Relaxed point defects in NaTl4In5Se10 (R-3m)

Each is one defect in a periodic cell, named by the atoms that it adds and removes. Nearby atoms may have rearranged, and its site needn't be the most stable one. Unless it was free, the lattice is the bulk crystal's, which may come from another functional.

One interstitial In atom (In81Na16Se160Tl64, charge +1), relaxed in r2SCAN+rVV10:
321
Lattice="-16.0401 0 0 -8.02 -13.8911 0 -8.02 4.6304 37.4284" pbc="T T T"
Se -20.05 -11.571 1.888
Se -16.042 -11.574 1.878
Se -12.03 -11.58 1.861
Se -8.019 -11.573 1.878
Se -18.051 -8.096 1.877
Se -14.038 -8.1 1.852
Se -10.021 -8.099 1.85
Se -6.01 -8.096 1.88
Se -16.048 -4.62 1.862
Se -12.029 -4.622 1.853
Se -8.012 -4.619 1.868
Se -4.011 -4.621 1.885
Se -6.011 -1.156 1.883
Se -2.01 -1.155 1.881
Se -14.038 -1.149 1.875
Se -10.021 -1.149 1.879
In -22.06 -12.733 3.417
In -18.052 -12.731 3.42
In -14.039 -12.734 3.404
In -10.033 -12.733 3.406
In -20.055 -9.26 3.418
In -16.045 -9.258 3.397
In -12.034 -9.261 3.376
In -8.027 -9.257 3.398
In -18.049 -5.785 3.406
In -14.043 -5.786 3.38
In -10.028 -5.788 3.38
In -6.021 -5.783 3.412
In -16.046 -2.315 3.403
In -12.036 -2.314 3.397
In -8.022 -2.314 3.409
In -4.014 -2.313 3.424
Se -22.072 -10.416 4.945
Se -18.045 -10.415 4.946
Se -14.035 -10.41 4.915
Se -10.043 -10.41 4.919
Se -20.057 -6.942 4.944
Se -16.037 -6.944 4.92
Se -12.04 -6.947 4.903
Se -8.041 -6.945 4.924
Se -18.045 -3.477 4.946
Se -14.04 -3.487 4.918
Se -10.04 -3.486 4.92
Se -16.054 -0.004 4.939
Se -12.038 -0.01 4.946
Se -8.024 -0.002 4.943
Se -4.018 0.008 4.947
Se -6.028 -3.475 4.952
Tl -24.095 -11.57 7.187
Tl -20.055 -11.575 7.185
Tl -16.02 -11.566 7.193
Tl -12.037 -11.554 7.197
Tl -22.079 -8.082 7.191
Tl -18.03 -8.083 7.193
Tl -14.037 -8.099 7.166
Tl -10.045 -8.1 7.164
Tl -20.051 -4.616 7.218
Tl -16.029 -4.639 7.196
Tl -12.042 -4.641 7.164
Tl -8.041 -4.637 7.198
Tl -18.06 -1.161 7.211
Tl -14.05 -1.181 7.188
Tl -10.022 -1.182 7.191
Tl -6.01 -1.156 7.22
Se -20.052 -9.215 9.423
Se -14.083 1.139 9.413
Se -9.992 1.141 9.424
Se -16.03 -9.25 9.504
Se -12.042 -9.233 9.541
Se -8.048 -9.249 9.483
Se -22.072 -5.758 9.507
Se -18.036 -5.765 9.516
Se -14.021 -5.803 9.539
Se -10.053 -5.798 9.535
Se -16.064 -2.337 9.511
Se -12.038 -2.336 9.482
Se -8.005 -2.335 9.509
Se -18.079 1.159 9.513
Se -5.994 1.163 9.519
Se -20.053 -2.31 9.556
In -22.055 -10.426 10.932
In -18.068 -10.429 10.946
In -12.042 0.012 10.927
In -14.028 -10.409 11.032
In -10.056 -10.406 11.017
In -20.061 -6.927 10.988
In -16.032 -6.938 11.029
In -8.049 -6.933 11.013
In -14.045 -3.497 11.014
In -10.031 -3.496 11.014
In -16.065 -0.009 10.987
In -8.012 -0.01 10.991
In -12.043 -6.946 11.123
In -18.055 -3.474 11.069
In -6.017 -3.471 11.069
In -4.019 -0.002 11.071
Se -20.07 -11.586 12.394
Se -24.065 -11.569 12.508
Se -16.069 -11.576 12.523
Se -22.08 -8.12 12.495
Se -18.061 -8.124 12.517
Se -14.033 -1.162 12.504
Se -10.055 -1.165 12.494
Se -12.041 -11.574 12.589
Se -14.075 -8.123 12.618
Se -10.013 -8.119 12.604
Se -20.061 -4.654 12.596
Se -16.048 -4.636 12.588
Se -12.041 -4.603 12.604
Se -8.031 -4.633 12.586
Se -18.039 -1.152 12.593
Se -6.042 -1.152 12.598
Tl -20.086 -8.785 14.633
Tl -14.402 0.945 14.604
Tl -9.634 0.894 14.633
Tl -23.992 -9.301 14.916
Tl -16.123 -9.308 14.925
Tl -12.032 -9.256 14.898
Tl -22.08 -5.764 14.897
Tl -18.016 -5.764 14.898
Tl -14.033 -5.789 14.898
Tl -10.028 -5.786 14.895
Tl -20.048 -2.315 14.874
Tl -16.042 -2.347 14.892
Tl -8.015 -2.345 14.898
Tl -12.032 -2.227 14.919
Tl -18.075 1.171 14.895
Tl -5.98 1.172 14.901
In -20.022 -11.555 15.763
Se -26.035 -10.415 17.191
Se -14.047 -10.418 17.198
Se -24.036 -6.957 17.195
Se -16.048 -6.957 17.195
Se -12.022 -6.94 17.177
Se -22.053 -3.47 17.176
Se -18.032 -3.469 17.177
Se -14.016 -3.446 17.191
Se -10.024 -3.444 17.195
Se -20.041 0.007 17.177
Se -16.027 0.008 17.243
Se -20.036 -6.931 17.268
Se -8.002 0.008 17.27
Se -22.039 -10.411 17.363
Se -18.033 -10.413 17.378
Se -12.014 0.018 17.367
In -28.062 -11.573 18.709
In -26.061 -8.098 18.717
In -14.028 -8.099 18.715
In -20.044 -4.616 18.738
In -16.029 -4.63 18.708
In -12.024 -4.63 18.716
In -8.018 -4.63 18.71
In -22.039 -1.161 18.739
In -18.043 -1.158 18.726
In -22.052 -8.06 18.807
In -18.035 -8.059 18.811
In -14.062 -1.176 18.795
In -9.983 -1.177 18.808
In -16.07 2.3 18.794
In -7.975 2.3 18.815
In -12.026 2.317 19.111
Se -12.027 -9.261 20.227
Se -14.03 -5.788 20.229
Se -10.022 -5.787 20.232
Se -20.045 -2.315 20.234
Se -24.084 -9.25 20.285
Se -16.009 -9.246 20.295
Se -22.066 -5.755 20.274
Se -18.027 -5.753 20.276
Se -16.058 -2.341 20.263
Se -12.03 -2.344 20.285
Se -7.994 -2.345 20.276
Se -18.072 1.15 20.265
Se -5.972 1.151 20.28
Se -20.049 -9.187 20.393
Se -14.098 1.118 20.381
Se -9.96 1.119 20.395
Tl -12.025 -6.947 22.548
Tl -26.079 -10.421 22.563
Tl -22.079 -10.407 22.615
Tl -18.01 -10.398 22.624
Tl -14.012 -10.416 22.565
Tl -24.064 -6.935 22.561
Tl -20.041 -6.876 22.63
Tl -16.023 -6.929 22.566
Tl -22.033 -3.463 22.619
Tl -18.049 -3.461 22.617
Tl -14.041 -3.488 22.564
Tl -10.016 -3.484 22.562
Tl -20.039 -0.017 22.618
Tl -16.094 -0.037 22.628
Tl -12.031 -0.033 22.619
Tl -7.954 -0.034 22.633
Se -26.06 -8.103 24.84
Se -22.044 -8.09 24.845
Se -14.026 -8.101 24.846
Se -12.024 -4.63 24.839
Se -14.041 -1.162 24.849
Se -10.007 -1.16 24.847
Se -16.044 2.307 24.847
Se -12.022 2.317 24.834
Se -8.001 2.309 24.85
Se -18.037 -8.087 24.85
Se -24.045 -4.623 24.855
Se -20.041 -4.609 24.9
Se -16.045 -4.622 24.869
Se -22.03 -1.164 24.902
Se -18.054 -1.166 24.908
Se -20.044 2.301 24.866
In -28.066 -9.261 26.38
In -24.06 -9.263 26.376
In -20.044 -9.262 26.375
In -16.035 -9.263 26.38
In -26.065 -5.793 26.376
In -22.058 -5.788 26.398
In -18.038 -5.79 26.411
In -14.029 -5.791 26.378
In -24.058 -2.322 26.403
In -16.034 -2.321 26.412
In -12.028 -2.321 26.377
In -22.05 1.159 26.41
In -18.045 1.16 26.406
In -14.032 1.154 26.373
In -10.02 1.156 26.374
In -20.049 -2.318 26.455
Se -26.062 -10.414 27.907
Se -22.054 -10.423 27.888
Se -18.045 -10.424 27.893
Se -14.035 -10.414 27.909
Se -24.066 -6.956 27.9
Se -20.053 -6.96 27.91
Se -16.031 -6.956 27.908
Se -12.028 -6.951 27.899
Se -22.069 -3.487 27.943
Se -18.035 -3.485 27.95
Se -14.026 -3.482 27.908
Se -10.032 -3.482 27.901
Se -20.051 0.007 27.948
Se -16.032 0.001 27.914
Se -12.029 -0.005 27.889
Se -8.029 -0.003 27.912
Tl -26.067 -8.103 30.21
Tl -22.059 -8.111 30.205
Tl -18.042 -8.109 30.205
Tl -14.026 -8.103 30.213
Tl -24.072 -4.643 30.217
Tl -20.05 -4.644 30.219
Tl -16.023 -4.643 30.221
Tl -12.027 -4.641 30.212
Tl -22.06 -1.16 30.217
Tl -18.033 -1.156 30.221
Tl -14.028 -1.163 30.206
Tl -10.029 -1.165 30.206
Tl -20.047 2.328 30.219
Tl -16.036 2.318 30.206
Tl -12.029 2.311 30.198
Tl -8.019 2.316 30.206
Se -28.062 -9.253 32.484
Se -24.056 -9.26 32.482
Se -20.043 -9.261 32.467
Se -16.028 -9.259 32.478
Se -26.063 -5.792 32.484
Se -22.051 -5.793 32.477
Se -18.035 -5.791 32.471
Se -14.022 -5.792 32.487
Se -24.058 -2.318 32.473
Se -20.04 -2.316 32.475
Se -16.028 -2.318 32.475
Se -12.023 -2.32 32.48
Se -22.049 1.161 32.47
Se -18.034 1.161 32.478
Se -14.028 1.157 32.468
Se -10.017 1.155 32.472
In -20.043 -6.951 33.999
In -28.064 -6.948 34.016
In -24.059 -6.947 34.008
In -16.036 -6.946 34.007
In -26.06 -3.478 34.006
In -22.054 -3.475 34.001
In -18.036 -3.479 34.001
In -14.03 -3.476 34.009
In -24.053 -0.003 33.999
In -20.048 0.001 34.001
In -16.031 -0.003 34
In -12.028 -0.002 33.999
In -22.046 3.469 34.004
In -18.044 3.473 34.009
In -14.027 3.469 33.998
In -10.023 3.471 33.998
Se -30.079 -8.111 35.543
Se -26.064 -8.11 35.549
Se -22.056 -8.111 35.534
Se -18.046 -8.113 35.535
Se -28.071 -4.634 35.546
Se -24.061 -4.635 35.541
Se -20.052 -4.637 35.53
Se -16.039 -4.636 35.541
Se -26.068 -1.16 35.534
Se -22.056 -1.163 35.533
Se -18.046 -1.163 35.528
Se -14.034 -1.161 35.538
Se -24.065 2.311 35.533
Se -20.051 2.309 35.541
Se -16.038 2.311 35.535
Se -12.031 2.309 35.534
Na -28.072 -9.26 37.422
Na -16.044 -9.26 37.418
Na -26.068 -5.787 37.421
Na -22.058 -5.791 37.41
Na -18.046 -5.792 37.409
Na -14.035 -5.788 37.423
Na -24.067 -2.311 37.41
Na -20.051 -2.314 37.405
Na -16.037 -2.312 37.411
Na -12.033 -2.312 37.417
Na -22.062 1.161 37.41
Na -18.043 1.16 37.411
Na -14.034 1.16 37.413
Na -10.031 1.161 37.413
Na -16.039 4.63 37.42
Na -12.032 4.627 37.412

One interstitial In atom (In81Na16Se160Tl64, charge +2, atomic moments summing to 0.6 μB), relaxed in r2SCAN+rVV10:
321
Lattice="-16.0401 0 0 -8.02 -13.8911 0 -8.02 4.6304 37.4284" pbc="T T T"
Na -6.014 -10.419 -0.001
Na -12.028 -0.002 -0.001
Se -14.03 -8.102 1.837
Se -20.045 -11.575 1.887
Se -16.04 -11.581 1.86
Se -12.018 -11.582 1.861
Se -8.013 -11.575 1.885
Se -18.049 -8.103 1.861
Se -10.01 -8.105 1.86
Se -6.009 -8.097 1.886
Se -16.039 -4.621 1.859
Se -12.022 -4.621 1.857
Se -8.01 -4.626 1.877
Se -4.011 -4.625 1.876
Se -14.029 -1.155 1.884
Se -10.016 -1.158 1.885
Se -6.009 -1.163 1.877
Se -2.003 -1.158 1.884
In -22.054 -12.736 3.414
In -18.04 -12.736 3.407
In -14.035 -12.74 3.385
In -10.026 -12.736 3.406
In -20.047 -9.26 3.407
In -16.04 -9.264 3.368
In -12.027 -9.264 3.366
In -8.019 -9.261 3.406
In -18.048 -5.788 3.385
In -14.033 -5.79 3.363
In -10.022 -5.789 3.384
In -6.014 -5.786 3.414
In -16.039 -2.32 3.405
In -12.027 -2.321 3.405
In -8.016 -2.32 3.414
In -4.011 -2.32 3.413
Se -22.057 -10.415 4.946
Se -18.035 -10.415 4.932
Se -14.036 -10.415 4.898
Se -10.039 -10.415 4.931
Se -16.034 -6.952 4.896
Se -12.04 -6.954 4.895
Se -20.042 -6.945 4.94
Se -8.033 -6.945 4.937
Se -18.043 -3.489 4.937
Se -14.036 -3.491 4.929
Se -10.029 -3.489 4.938
Se -16.048 -0.009 4.945
Se -12.027 -0.008 4.944
Se -8.013 0.002 4.94
Se -4.02 0.004 4.937
Se -6.017 -3.477 4.951
Tl -14.035 -8.104 7.081
Tl -24.076 -11.567 7.158
Tl -20.033 -11.566 7.157
Tl -16.003 -11.563 7.165
Tl -12.063 -11.561 7.164
Tl -22.055 -8.072 7.167
Tl -18.016 -8.076 7.164
Tl -10.054 -8.075 7.164
Tl -16.043 -4.666 7.165
Tl -12.021 -4.67 7.164
Tl -20.046 -4.63 7.225
Tl -8.018 -4.63 7.224
Tl -18.071 -1.173 7.166
Tl -14.035 -1.178 7.157
Tl -9.999 -1.172 7.169
Tl -6.011 -1.157 7.225
Se -20.018 -9.214 9.452
Se -15.971 -9.216 9.499
Se -12.099 -9.214 9.499
Se -8.053 -9.214 9.452
Se -14.032 -5.868 9.5
Se -22.054 -5.777 9.546
Se -18.041 -5.783 9.539
Se -10.024 -5.783 9.54
Se -16.062 -2.362 9.453
Se -12.008 -2.363 9.453
Se -20.054 -2.314 9.549
Se -8.013 -2.314 9.546
Se -14.033 1.163 9.453
Se -9.972 1.167 9.451
Se -6.013 1.164 9.538
Se -2.058 1.166 9.452
In -22.057 -10.352 10.867
In -17.95 -10.361 10.909
In -10.126 -10.363 10.906
In -14.038 -3.584 10.905
In -16.1 -0.031 10.871
In -11.976 -0.03 10.868
In -14.038 -10.425 11.076
In -20.048 -6.93 11.054
In -16.05 -6.94 11.078
In -12.021 -6.937 11.082
In -8.025 -6.931 11.055
In -18.059 -3.48 11.058
In -10.016 -3.479 11.055
In -6.017 -3.47 11.076
In -8.009 -0.002 11.053
In -4.027 -0.004 11.055
Se -24.112 -11.55 12.421
Se -20.012 -11.552 12.422
Se -14.041 -1.213 12.42
Se -22.06 -8.154 12.547
Se -10.072 -1.133 12.548
Se -16.065 -11.577 12.575
Se -12.018 -11.578 12.574
Se -18.061 -8.12 12.577
Se -14.04 -8.104 12.633
Se -10.017 -8.12 12.579
Se -20.056 -4.633 12.617
Se -16.037 -4.615 12.575
Se -12.043 -4.61 12.579
Se -8.024 -4.631 12.615
Se -6.022 -1.158 12.616
Se -18.011 -1.135 12.554
Tl -14.045 1.153 13.75
Tl -24.061 -9.28 14.871
Tl -20.044 -9.275 14.867
Tl -16.062 -9.272 14.881
Tl -12.013 -9.273 14.883
Tl -22.056 -5.817 14.881
Tl -18.053 -5.786 14.894
Tl -14.037 -5.765 14.884
Tl -10.022 -5.783 14.9
Tl -20.027 -2.299 14.882
Tl -16.024 -2.31 14.867
Tl -12.051 -2.3 14.871
Tl -8.049 -2.297 14.88
Tl -18.037 1.175 14.866
Tl -10.037 1.176 14.866
Tl -6.021 1.154 14.894
In -14.024 1.174 16.437
Se -14.032 -10.412 17.176
Se -24.041 -6.977 17.225
Se -20.067 -6.976 17.227
Se -16.036 -6.943 17.175
Se -12.029 -6.942 17.177
Se -22.054 -3.468 17.161
Se -18.021 -3.437 17.213
Se -10.047 -3.434 17.222
Se -20.01 0.009 17.214
Se -8.058 0.007 17.225
Se -26.022 -10.434 17.262
Se -18.077 -10.432 17.263
Se -22.049 -10.3 17.291
Se -14.031 -3.422 17.258
Se -16.12 -0.042 17.282
Se -11.932 -0.043 17.288
In -16.015 -11.569 18.742
In -12.054 -11.571 18.738
In -18.029 -8.081 18.742
In -14.036 -8.102 18.719
In -10.042 -8.084 18.742
In -16.05 -4.65 18.735
In -20.043 -4.631 18.698
In -12.024 -4.649 18.739
In -8.032 -4.634 18.701
In -6.014 -1.147 18.697
In -24.169 -11.511 18.943
In -19.94 -11.509 18.943
In -22.053 -7.954 18.931
In -14.037 -1.278 18.938
In -18.169 -1.226 18.909
In -9.901 -1.223 18.926
Se -14.04 -5.793 20.249
Se -14.04 1.156 20.222
Se -16.037 -9.258 20.253
Se -12.04 -9.26 20.252
Se -18.056 -5.781 20.251
Se -10.026 -5.786 20.254
Se -22.06 -5.679 20.312
Se -20.136 -2.364 20.299
Se -7.934 -2.37 20.308
Se -16.084 -2.35 20.344
Se -18.098 1.138 20.348
Se -6.016 1.145 20.251
Se -24.073 -9.206 20.355
Se -20.042 -9.206 20.358
Se -11.993 -2.349 20.35
Se -9.976 1.141 20.358
Tl -26.098 -10.401 22.643
Tl -14.036 -10.425 22.569
Tl -24.066 -6.891 22.642
Tl -20.041 -6.894 22.644
Tl -16.045 -6.94 22.569
Tl -12.032 -6.944 22.566
Tl -18.079 -3.498 22.641
Tl -14.036 -3.507 22.64
Tl -9.985 -3.499 22.637
Tl -20.091 -0.016 22.643
Tl -16.036 0.002 22.649
Tl -7.975 -0.015 22.645
Tl -22.053 -10.424 22.653
Tl -18.01 -10.397 22.65
Tl -22.046 -3.462 22.737
Tl -12.035 0.007 22.653
Se -14.034 -8.103 24.84
Se -26.059 -8.089 24.857
Se -22.051 -8.098 24.856
Se -18.046 -8.088 24.867
Se -24.048 -4.62 24.908
Se -20.05 -4.622 24.913
Se -16.048 -4.629 24.864
Se -12.015 -4.63 24.857
Se -22.051 -1.157 24.914
Se -18.043 -1.156 24.863
Se -14.033 -1.163 24.862
Se -10.02 -1.154 24.857
Se -20.055 2.308 24.866
Se -16.044 2.32 24.862
Se -12.019 2.323 24.864
Se -8.009 2.309 24.868
In -28.074 -9.258 26.387
In -24.064 -9.26 26.398
In -20.049 -9.259 26.405
In -16.037 -9.259 26.392
In -26.071 -5.792 26.421
In -22.056 -5.792 26.44
In -18.037 -5.792 26.431
In -14.035 -5.795 26.384
In -24.065 -2.312 26.443
In -20.046 -2.312 26.446
In -16.04 -2.319 26.406
In -12.031 -2.32 26.399
In -22.055 1.165 26.433
In -18.048 1.158 26.405
In -14.036 1.157 26.401
In -10.023 1.158 26.403
Se -26.074 -10.417 27.908
Se -22.06 -10.422 27.909
Se -18.044 -10.42 27.913
Se -14.037 -10.41 27.917
Se -24.066 -6.96 27.926
Se -20.055 -6.96 27.933
Se -16.032 -6.954 27.915
Se -12.04 -6.953 27.909
Se -18.037 -3.472 27.936
Se -14.036 -3.486 27.907
Se -10.04 -3.474 27.928
Se -20.043 0.004 27.937
Se -16.042 -0.004 27.912
Se -12.034 -0.006 27.909
Se -8.034 0.002 27.935
Se -22.059 -3.477 27.957
Tl -26.076 -8.11 30.231
Tl -22.06 -8.114 30.236
Tl -18.037 -8.11 30.23
Tl -14.032 -8.105 30.241
Tl -24.071 -4.64 30.237
Tl -20.047 -4.637 30.242
Tl -16.032 -4.641 30.233
Tl -12.04 -4.642 30.232
Tl -22.058 -1.154 30.241
Tl -18.039 -1.157 30.242
Tl -14.037 -1.168 30.218
Tl -10.035 -1.161 30.236
Tl -20.051 2.322 30.234
Tl -16.048 2.314 30.221
Tl -12.032 2.311 30.216
Tl -8.02 2.321 30.232
Se -28.068 -9.261 32.492
Se -24.063 -9.262 32.482
Se -20.043 -9.263 32.479
Se -16.033 -9.26 32.487
Se -26.067 -5.793 32.489
Se -22.054 -5.79 32.481
Se -18.035 -5.792 32.487
Se -14.031 -5.792 32.492
Se -24.057 -2.318 32.481
Se -20.046 -2.316 32.481
Se -16.034 -2.321 32.484
Se -12.03 -2.322 32.482
Se -22.05 1.162 32.488
Se -18.044 1.16 32.484
Se -14.033 1.154 32.475
Se -10.021 1.159 32.479
In -24.061 -6.951 34.013
In -20.049 -6.951 34.009
In -16.038 -6.95 34.02
In -28.071 -6.949 34.022
In -26.066 -3.477 34.013
In -22.054 -3.477 34.011
In -18.043 -3.477 34.012
In -14.034 -3.477 34.017
In -24.06 -0.002 34.011
In -20.049 -0.003 34.014
In -16.039 -0.004 34.007
In -12.03 -0.005 34.005
In -22.055 3.47 34.02
In -18.045 3.47 34.017
In -14.035 3.468 34.004
In -10.023 3.469 34.01
Se -26.069 -8.111 35.549
Se -22.058 -8.114 35.538
Se -18.05 -8.113 35.544
Se -28.075 -4.636 35.549
Se -24.064 -4.637 35.54
Se -20.053 -4.639 35.539
Se -16.043 -4.637 35.547
Se -26.071 -1.163 35.539
Se -22.06 -1.164 35.54
Se -18.046 -1.163 35.54
Se -14.04 -1.161 35.54
Se -24.067 2.309 35.544
Se -20.053 2.309 35.548
Se -16.041 2.307 35.54
Se -12.037 2.307 35.536
Se -30.079 -8.111 35.553
Na -26.07 -5.789 37.414
Na -22.053 -5.797 37.405
Na -18.04 -5.795 37.411
Na -24.067 -2.313 37.407
Na -20.043 -2.317 37.405
Na -16.035 -2.314 37.414
Na -12.037 -2.312 37.414
Na -22.059 1.162 37.411
Na -18.04 1.16 37.412
Na -14.037 1.157 37.411
Na -10.033 1.161 37.412
Na -16.039 4.623 37.413
Na -12.029 4.622 37.412
Na -8.021 4.629 37.424
